Relaxed structures: amorphous Fe42B29Co29

A learned potential made each cell by melting and quenching, and DFT then relaxed it at 0 K.

A cell of the glass, with its volume free (29 B, 29 Co and 42 Fe atoms), relaxed in r2SCAN:
100
Lattice="9.8749 0 0 0 9.8749 0 0 0 9.8749" pbc="T T T"
B 4.28 6.441 0.249
Fe 3.691 2.517 0.33
B 6.039 2.787 0.276
Fe 7.586 4.367 0.335
Fe 0.372 8.275 0.316
Co 6.372 6.825 0.371
B 9.333 0.463 0.519
Co 2.434 9.447 0.626
B 5.948 9.417 0.598
B 4.293 0.392 0.667
Co 7.875 8.929 0.693
B 9.557 4.644 0.764
Co 9.64 2.667 1.065
Fe 3.178 4.897 1.134
Fe 8.697 6.529 1.263
B 7.391 2.733 1.599
B 1.913 2.889 1.623
Fe 2.727 7.271 1.685
Fe 5.749 1.36 1.819
Fe 0.912 0.793 1.951
B 6.942 5.625 2.045
Fe 8.266 1.039 2.217
Fe 5.617 3.847 2.187
B 1.229 8.611 2.249
B 6.773 9.477 2.205
Fe 1.027 4.804 2.306
Fe 4.737 8.847 2.314
Fe 4.864 6.229 2.421
Fe 3.318 1.399 2.476
Co 8.419 4.253 2.563
Co 6.929 7.564 2.687
Fe 9.078 8.752 2.8
B 2.815 9.213 2.759
Fe 3.387 3.746 3.154
B 2.762 5.778 3.156
B 8.448 6.256 3.204
Fe 0.724 6.922 3.397
Fe 1.06 2.794 3.593
B 4.954 2.164 3.732
Fe 6.976 2.654 3.763
Fe 6.536 0.324 4.104
Co 9.301 1.005 4.23
Fe 3.074 7.551 4.239
Fe 1.427 9.463 4.161
B 8.861 3.129 4.265
Fe 6.729 5.377 4.29
Fe 4.088 0.29 4.486
Fe 5.531 7.929 4.513
B 5.373 3.683 4.572
Co 9.37 5.111 4.562
Fe 4.28 5.515 4.796
Co 8.236 7.423 4.773
Fe 1.832 4.927 4.946
B 9.467 8.906 4.878
B 1.427 1.363 5.053
Fe 3.439 2.7 5.289
B 7.984 1.877 5.364
Co 0.819 7.463 5.724
Fe 0.177 2.82 5.925
Fe 5.937 1.824 6.078
Fe 7.69 3.881 6.112
B 8.18 5.937 6.071
Fe 2.784 9.072 6.148
Fe 7.702 9.427 6.078
B 4.308 7.493 6.208
Co 0.243 0.162 6.397
Co 6.42 6.922 6.357
B 3.417 4.44 6.479
B 4.041 0.971 6.56
Co 5.428 4.565 6.648
Co 5.312 9.299 6.702
Co 0.056 5.24 6.833
Fe 2.648 6.389 6.753
Co 2.124 1.423 6.95
Co 8.442 1.734 7.296
Fe 8.889 7.581 7.288
Fe 1.785 3.618 7.382
B 7.008 0.489 7.805
Fe 4.176 2.741 7.757
B 0.901 6.934 7.774
B 3.531 8.168 7.851
Co 4.914 6.677 8.092
Co 1.413 8.868 8.068
Co 6.647 3.138 8.177
Fe 7.348 5.645 8.16
B 1.49 5.401 8.353
Co 3.4 0.335 8.493
Fe 9.217 3.617 8.485
Co 6.668 8.477 8.482
Co 8.894 9.589 8.509
Fe 3.449 4.847 8.581
Fe 5.511 1.013 8.99
Fe 0.809 1.396 8.966
Co 9.665 5.963 9.173
Co 2.438 6.98 9.221
B 8.218 7.442 9.278
Co 7.764 1.596 9.695
Co 5.348 4.684 9.699
Co 4.449 8.383 9.702
Co 1.409 3.954 9.782

A cell of the glass, with its volume free (29 B, 29 Co and 42 Fe atoms), relaxed in r2SCAN:
100
Lattice="9.8664 0 0 0 9.8664 0 0 0 9.8664" pbc="T T T"
B 0.871 7.041 0.163
Fe 6.542 7.238 0.231
Fe 1.031 1.02 0.35
B 7.036 5.072 0.286
Co 6.709 1.629 0.61
Fe 8.899 6.115 0.716
Fe 2.278 8.427 0.791
B 5.304 9.131 0.847
Co 3.445 0.571 0.91
Co 9.692 8.807 0.895
B 6.114 3.663 1.035
B 4.227 7.613 0.971
Fe 2.569 2.867 1.143
Fe 5.082 5.658 1.1
Co 8.215 3.557 1.161
B 4.776 2.167 1.311
Co 1.332 5.262 1.284
B 3.263 4.745 1.538
Fe 7.355 9.248 1.553
Co 8.919 1.277 1.701
Co 0.581 2.954 2.334
B 6.367 2.466 2.4
Co 6.99 5.201 2.425
Fe 0.678 7.376 2.367
Co 5.393 0.493 2.471
Co 5.595 7.705 2.454
Co 1.384 0.337 2.622
Co 4.731 3.792 2.594
Fe 3.281 6.498 2.559
Co 8.038 7.256 2.623
Fe 3.415 8.894 2.862
B 7.314 0.954 3.013
Fe 9.551 5.134 3.046
Fe 3.34 1.733 3.247
Fe 9.116 9.297 3.36
Fe 8.173 2.978 3.455
Fe 2.265 4.172 3.511
B 9.782 1.496 3.577
B 1.485 6.075 3.643
B 6.317 4.029 4.002
Fe 5.616 5.993 4.295
B 4.645 7.804 4.302
Fe 6.67 8.812 4.262
Fe 5.936 2.062 4.409
B 2.506 0.095 4.484
Co 1.252 8.143 4.526
Fe 4.558 0.033 4.808
Co 8.208 1 4.922
Fe 0.353 3.147 4.936
Fe 4.33 3.943 4.913
Fe 8.079 4.958 4.891
Fe 3.108 6.209 4.929
Co 8.66 7.271 4.852
Co 0.799 0.671 5.127
B 3.167 8.413 5.077
B 9.436 9.067 5.435
Co 2.782 2.216 5.549
Fe 0.661 5.591 5.545
B 8.027 2.927 5.614
B 2.342 4.242 5.643
B 6.4 0.489 5.67
Fe 6.273 4.151 6.35
B 4.69 5.548 6.296
Fe 6.685 6.757 6.28
B 2.201 7.596 6.318
Fe 4.832 1.862 6.547
Fe 4.342 7.568 6.607
B 8.756 6.189 6.691
Fe 7.796 9.055 6.681
B 1.455 1.533 6.816
Co 0.234 7.7 6.763
Fe 9.365 1.786 6.901
Fe 2.908 9.781 6.894
Co 7.048 1.791 7.099
Co 5.431 9.504 7.129
Fe 8.768 4.09 7.18
Fe 1.291 3.616 7.255
Fe 2.631 5.773 7.311
Fe 3.938 3.832 7.451
B 6.171 7.755 8.043
B 8.32 0.438 8.147
Fe 0.571 9.864 8.054
Co 5.097 5.914 8.275
Co 7.523 5.902 8.321
Co 1.923 7.901 8.364
Fe 2.541 2.029 8.521
Fe 0.366 5.745 8.464
Fe 6.517 3.474 8.747
Fe 8.675 7.993 8.722
Fe 4.807 1.249 8.958
B 2.371 4.262 8.986
B 2.66 9.778 9.001
Co 8.676 2.169 9.094
Co 4.31 8.488 9.059
Co 6.691 9.454 9.051
B 8.514 4.395 9.226
Fe 0.518 3.549 9.743
Co 3.055 6.168 9.722
B 8.481 0.301 9.842
Co 4.32 3.768 9.777

A cell of the glass, with its volume free (29 B, 29 Co and 42 Fe atoms), relaxed in r2SCAN:
100
Lattice="9.8634 0 0 0 9.8634 0 0 0 9.8634" pbc="T T T"
Fe 3.046 4.108 0.03
Fe 5.499 3.096 0.148
B 4.532 8.644 0.368
Co 8.77 1.694 0.694
B 0.544 6.003 0.705
Fe 1.058 2.933 0.78
Fe 8.879 4.508 0.785
Co 6.518 0.915 0.943
B 2.129 0.793 1.032
Fe 4.074 6.643 1.111
Co 2.624 8.628 1.118
Fe 6.519 5.68 1.261
Co 6.27 8.226 1.255
B 2.034 6.542 1.418
Fe 8.662 7.138 1.591
Fe 0.183 9.759 1.747
Co 3.311 2.231 1.796
Co 4.572 4.345 1.815
B 7.922 9.469 1.835
Fe 7.176 3.212 2
Fe 4.408 0.173 2.116
B 9.381 3.068 2.161
B 2.429 3.996 2.28
Co 0.587 5.124 2.561
B 8.093 5.214 2.636
B 4.997 5.929 2.915
Fe 1.016 7.585 2.928
Fe 8.341 1.367 3.098
Fe 2.194 9.796 3.12
Co 2.933 5.862 3.153
Co 4.496 7.913 3.189
Fe 1.192 2.36 3.255
Co 6.775 6.921 3.292
Fe 6.476 9.569 3.369
Fe 5.538 1.929 3.463
Co 8.676 8.675 3.585
B 3.37 1.553 3.715
Co 6.348 4.571 3.699
B 0.211 0.353 3.891
Fe 3.862 3.608 3.876
Co 8.808 3.795 3.929
B 1.883 4.307 4.002
Fe 8.851 6.382 4.218
B 7.168 2.71 4.461
Fe 4.302 9.821 4.713
B 9.676 1.861 4.816
Fe 2.788 7.819 4.814
Fe 4.738 6.007 4.994
Fe 1.246 5.969 5.107
Co 6.34 8.08 5.243
Fe 1.836 0.721 5.329
Fe 8.161 0.475 5.381
Fe 0.491 8.584 5.363
Co 0.899 3.357 5.513
Co 3.675 2.076 5.714
Co 5.582 3.453 5.688
B 9.301 4.757 5.704
B 8.253 8.256 5.707
Fe 3.043 4.378 5.946
Co 6.947 5.39 6.05
Co 8.298 2.962 6.119
Fe 6.03 1.14 6.343
Co 9.106 6.626 6.483
B 2.557 8.811 6.579
B 5.448 6.689 6.798
Fe 4.73 8.625 6.778
B 7.11 9.267 6.839
Fe 0.102 1.352 6.884
Co 3.34 6.626 6.989
B 8.494 4.793 7.312
Co 0.878 5.088 7.361
Co 1.203 7.449 7.389
B 1.152 9.453 7.383
Fe 2.651 0.831 7.639
Fe 7.184 7.358 7.559
Fe 9.086 8.913 7.598
Fe 4.944 4.896 7.665
B 4.616 0.588 7.761
Fe 6.703 3.206 7.774
Fe 4.134 2.719 7.938
Fe 1.682 2.977 7.941
B 2.843 4.775 7.926
Fe 7.904 1.157 8.254
Co 9.206 3.325 8.547
Co 3.145 8.523 8.637
B 5.796 1.502 8.681
Fe 6.107 9.301 8.753
Co 7.09 5.169 8.899
Fe 9.192 6.307 8.883
Fe 5.194 7.029 8.945
Fe 0.715 0.758 9.228
Co 2.14 6.228 9.255
B 0.801 4.607 9.383
B 2.571 1.952 9.574
Co 4.123 0.727 9.708
B 7.537 3.107 9.715
B 7.261 7.171 9.651
B 4.991 5.121 9.77
Fe 0.698 8.137 9.766
Co 8.318 8.989 9.804

A cell of the glass, with its volume free (29 B, 29 Co and 42 Fe atoms), relaxed in r2SCAN:
100
Lattice="9.8774 0 0 0 9.8774 0 0 0 9.8774" pbc="T T T"
Fe 7.104 1.018 0.259
Fe 1.573 4.01 0.282
Co 9.1 2.913 0.433
Fe 6.86 3.68 0.438
Fe 4.376 4.041 0.526
Fe 8.015 6.759 0.507
B 3.76 8.152 0.526
Co 3.278 6.187 0.578
B 5.414 2.132 0.848
Co 6.004 8.287 0.83
Co 0.655 6.271 0.944
Fe 9.343 0.583 0.97
Fe 3.259 1.82 0.968
B 8.905 4.934 1.005
B 7.994 8.771 1.056
B 0.99 2.328 1.499
B 3.482 9.638 1.492
B 5.261 6.487 1.586
B 2.175 5.131 1.879
Fe 2.138 7.993 2
Co 5.306 0.496 2.068
Fe 1.464 0.404 2.193
B 8.234 3.868 2.164
Fe 0.394 4.162 2.445
Fe 9.566 8.206 2.399
Fe 6.981 2.294 2.461
Co 7.593 0.01 2.64
Fe 4.428 8.088 2.608
Fe 4.652 2.83 2.714
Fe 6.388 5.009 2.652
Co 6.984 7.497 2.772
Co 9.385 1.987 2.93
Fe 3.965 5.39 2.876
Fe 8.748 5.957 2.868
Fe 2.354 3.084 3.128
Co 1.472 6.186 3.42
Fe 3.441 0.235 3.603
B 9.607 0.147 3.704
B 5.583 1.258 3.954
B 3.076 7.188 3.98
Fe 8.217 3.744 4.221
B 0.514 3.152 4.293
Co 5.324 6.904 4.326
Fe 1.345 8.6 4.336
Co 1.343 1.333 4.533
B 3.939 3.767 4.487
B 9.756 7.002 4.464
Co 5.9 9.287 4.492
Co 5.943 3.065 4.622
Fe 8.374 8.474 4.55
Co 7.733 1.19 4.683
B 5.371 4.959 4.743
Fe 0.115 5.027 4.982
Fe 7.55 6.14 5.045
Co 3.492 5.571 5.168
Fe 3.763 1.79 5.338
Fe 3.759 8.309 5.571
B 2.374 0.03 5.697
B 6.633 7.806 5.746
Fe 2.04 3.709 5.829
B 6.567 4.486 5.92
Co 9.492 2.405 5.98
Fe 1.743 6.62 6.02
Fe 0.081 9.831 5.98
B 7.386 2.846 6.063
Co 5.916 1.385 6.359
Fe 4.596 3.785 6.598
Co 9.438 7.032 6.558
Fe 7.706 9.592 6.598
Co 8.374 4.514 6.709
Fe 5.232 6.282 6.756
B 0.415 5.125 6.976
Fe 1.677 1.519 7.109
B 3.181 5.378 7.149
Fe 5.598 8.865 7.161
Co 3.696 0.262 7.269
Fe 1.637 8.623 7.458
Co 7.294 6.838 7.616
B 9.355 8.686 7.744
Co 0.355 3.341 8.013
B 6.528 0.704 8.129
Co 7.741 2.424 8.059
Fe 6.414 4.431 8.101
Co 9.386 0.785 8.3
Fe 2.944 3.418 8.313
Fe 3.712 7.493 8.269
Fe 1.581 5.892 8.449
B 3.989 5.263 8.65
B 9.105 7.174 8.613
Co 5.17 2.275 8.671
B 3.198 1.409 8.791
B 5.849 7.789 8.772
Fe 8.967 5.098 8.87
Fe 7.616 8.905 8.931
Fe 4.874 0.004 9.443
Co 1.271 1.674 9.513
Co 5.603 6.059 9.57
Co 2.486 9.544 9.577
B 2.016 7.588 9.719
Co 0.162 8.503 9.745
